Relaxed structures: Pnma GeS(001) on Pbca HfO2(010)

2 cells of GeS(001) on 3 of HfO2(010), with [010] along [10-1]; the film is strained by +4.2% and −0.2% in the plane and −1.4% along its normal. The learned potential PET-MAD placed the film on the substrate, for up to three pairs of terminations. DFT then relaxed up to 6 Å on each side of the interface, with the rest of the substrate held and the rest of the film rigid, and the same atoms of each slab alone.

The strained slab of Pnma GeS(001) alone (40 Ge and 40 S atoms), relaxed in r2SCAN+rVV10:
80
Lattice="5.037 5.2138 0 -10.074 5.2138 0 0 0 35.84" pbc="T T F"
Ge -2.648 2.184 6.877
Ge -0.13 4.791 6.877
S -1.172 0.704 8.07
S 1.346 3.312 8.069
S -2.067 4.155 8.182
S 0.453 6.762 8.182
Ge -3.799 5.87 8.569
Ge -1.28 8.477 8.568
Ge -0.108 2.177 9.693
Ge 2.41 4.783 9.693
S -4.908 4.425 10.157
S -8.499 5.704 10.176
S -2.389 7.032 10.158
S -5.981 8.31 10.176
Ge -3.181 2.762 10.864
Ge -0.663 5.369 10.864
Ge -7.012 6.782 11.771
Ge -4.494 9.389 11.771
S -2.179 4.314 12.435
S 0.34 6.922 12.435
S 1.385 3.192 12.505
S 3.903 5.799 12.504
Ge -6.37 3.377 13.053
Ge -3.851 5.984 13.053
Ge -0.075 2.073 14.101
Ge 2.443 4.68 14.101
S -4.901 4.474 14.645
S -2.382 7.081 14.645
S -8.451 5.604 14.682
S -5.932 8.21 14.682
Ge -3.196 2.794 15.221
Ge -0.678 5.401 15.221
Ge -6.984 6.708 16.271
Ge -4.465 9.315 16.271
S -2.152 4.303 16.813
S 0.366 6.909 16.813
S 1.389 3.176 16.853
S 3.908 5.783 16.853
Ge -6.37 3.377 17.4
Ge -3.851 5.984 17.4
Ge -0.075 2.073 18.447
Ge 2.443 4.68 18.447
S -4.901 4.474 18.991
S -8.451 5.604 19.028
S -2.382 7.081 18.991
S -5.932 8.21 19.028
Ge -3.196 2.794 19.567
Ge -0.678 5.401 19.567
Ge -6.984 6.708 20.617
Ge -4.465 9.315 20.617
S 1.389 3.176 21.199
S -2.152 4.303 21.159
S 3.908 5.783 21.199
S 0.366 6.909 21.159
Ge -6.37 3.377 21.746
Ge -3.851 5.984 21.746
Ge -0.075 2.073 22.794
Ge 2.443 4.68 22.794
S -4.901 4.474 23.337
S -2.382 7.081 23.337
S -8.473 5.606 23.393
S -5.954 8.213 23.393
Ge -3.216 2.853 24.062
Ge -0.698 5.46 24.062
Ge -6.953 6.654 24.966
Ge -4.434 9.261 24.966
S -2.194 4.386 25.648
S 0.325 6.993 25.648
S 1.416 3.091 25.696
S 3.935 5.698 25.696
Ge -6.403 3.463 26.154
Ge -3.884 6.07 26.154
Ge -0.02 1.95 27.275
Ge 2.498 4.557 27.275
S -8.375 5.457 27.722
S -5.857 8.064 27.722
S -4.95 4.604 27.762
S -2.432 7.211 27.762
Ge -6.414 6.064 29.005
Ge -3.895 8.671 29.005
